Relaxed structures: Ag(111) on TiC(001) (rock salt structure)

The metal film is strained to fit the substrate, and the learned potential PET-MAD placed it. DFT then relaxed the substrate's upper half and the film's two nearest planes, with the rest of the film rigid.

The substrate's slab alone (44 C and 44 Ti atoms), relaxed in r2SCAN+rVV10:
88
Lattice="3.0553 9.1659 0 -9.1659 6.1106 0 0 0 27.0029" pbc="T T F"
C -1.527 1.527 5.5
C -4.583 4.582 5.5
C -1.527 4.582 5.5
C 1.528 4.582 5.5
C -7.638 7.637 5.5
C -4.583 7.637 5.5
C -1.527 7.637 5.5
C 1.528 7.637 5.5
C -4.583 10.693 5.5
C -1.527 10.693 5.5
C -4.583 13.748 5.5
Ti 0 0 5.599
Ti -3.055 3.055 5.599
Ti 0 3.055 5.599
Ti -6.11 6.11 5.599
Ti -3.055 6.11 5.599
Ti 0 6.11 5.599
Ti -6.11 9.166 5.599
Ti -3.055 9.166 5.599
Ti 0 9.166 5.599
Ti -6.11 12.221 5.599
Ti -3.055 12.221 5.599
C 0 0 7.687
Ti -1.528 1.528 7.687
C -3.055 3.055 7.687
C 0 3.055 7.687
Ti -4.583 4.583 7.687
Ti -1.528 4.583 7.687
Ti 1.528 4.583 7.687
C -6.111 6.111 7.687
C -3.055 6.111 7.687
C 0 6.111 7.687
Ti -7.638 7.638 7.687
Ti -4.583 7.638 7.687
Ti -1.528 7.638 7.687
Ti 1.528 7.638 7.687
C -6.111 9.166 7.687
C -3.055 9.166 7.687
C 0 9.166 7.687
Ti -4.583 10.694 7.687
Ti -1.528 10.694 7.687
C -6.111 12.221 7.687
C -3.055 12.221 7.687
Ti -4.583 13.749 7.687
Ti 0 0 9.823
C -1.528 1.528 9.84
Ti -3.055 3.055 9.823
Ti 0 3.055 9.823
C -4.583 4.583 9.84
C -1.528 4.583 9.84
C 1.528 4.583 9.84
Ti -6.111 6.111 9.823
Ti -3.055 6.111 9.823
Ti 0 6.111 9.823
C -7.638 7.638 9.84
C -4.583 7.638 9.84
C -1.528 7.638 9.84
C 1.528 7.638 9.84
Ti -6.111 9.166 9.823
Ti -3.055 9.166 9.823
Ti 0 9.166 9.823
C -4.583 10.694 9.84
C -1.528 10.694 9.84
Ti -6.111 12.221 9.823
Ti -3.055 12.221 9.823
C -4.583 13.749 9.84
Ti -1.528 1.528 11.922
Ti -4.583 4.583 11.922
Ti -1.528 4.583 11.922
Ti 1.528 4.583 11.922
Ti -7.638 7.638 11.922
Ti -4.583 7.638 11.922
Ti -1.528 7.638 11.922
Ti 1.528 7.638 11.922
Ti -4.583 10.694 11.922
Ti -1.528 10.694 11.922
Ti -4.583 13.749 11.922
C 0 0.001 12.025
C -3.055 3.056 12.025
C 0 3.056 12.025
C -6.111 6.112 12.025
C -3.055 6.112 12.025
C 0 6.112 12.025
C -6.111 9.167 12.025
C -3.055 9.167 12.025
C 0 9.167 12.025
C -6.111 12.222 12.025
C -3.055 12.222 12.025

The strained film alone (56 Ag atoms), relaxed in r2SCAN+rVV10:
56
Lattice="3.0553 9.1659 0 -9.1659 6.1106 0 0 0 27.0029" pbc="T T F"
Ag -0.714 2.457 14.414
Ag -3.551 3.549 14.414
Ag -6.388 4.64 14.414
Ag -1.369 5.295 14.414
Ag -4.206 6.386 14.414
Ag 0.814 7.04 14.414
Ag -7.043 7.477 14.414
Ag -2.023 8.132 14.414
Ag -4.86 9.223 14.414
Ag 0.159 9.878 14.414
Ag -7.697 10.314 14.414
Ag -2.678 10.969 14.414
Ag -5.515 12.06 14.414
Ag -6.17 14.897 14.414
Ag -2.392 2.361 16.732
Ag -0.21 4.107 16.732
Ag -3.047 5.198 16.732
Ag -5.884 6.289 16.732
Ag -0.865 6.944 16.732
Ag -8.721 7.38 16.732
Ag -3.702 8.035 16.732
Ag 1.318 8.69 16.732
Ag -6.539 9.126 16.732
Ag -1.52 9.781 16.732
Ag -4.357 10.872 16.732
Ag -7.194 11.963 16.732
Ag -2.174 12.618 16.732
Ag -5.011 13.709 16.732
Ag -1.242 1.166 19.037
Ag 0.94 2.912 19.037
Ag -1.897 4.003 19.037
Ag -4.734 5.094 19.037
Ag 0.285 5.749 19.037
Ag -7.571 6.185 19.037
Ag -2.552 6.84 19.037
Ag 2.468 7.495 19.037
Ag -5.389 7.931 19.037
Ag -0.37 8.586 19.037
Ag -3.207 9.677 19.037
Ag -6.044 10.768 19.037
Ag -1.024 11.423 19.037
Ag -3.861 12.514 19.037
Ag -0.733 2.694 21.39
Ag -3.57 3.785 21.39
Ag 1.449 4.439 21.39
Ag -6.407 4.876 21.39
Ag -1.388 5.531 21.39
Ag -4.225 6.622 21.39
Ag 0.794 7.276 21.39
Ag -7.062 7.713 21.39
Ag -2.043 8.368 21.39
Ag 2.977 9.022 21.39
Ag -4.88 9.459 21.39
Ag 0.14 10.114 21.39
Ag -2.697 11.205 21.39
Ag -5.534 12.296 21.39
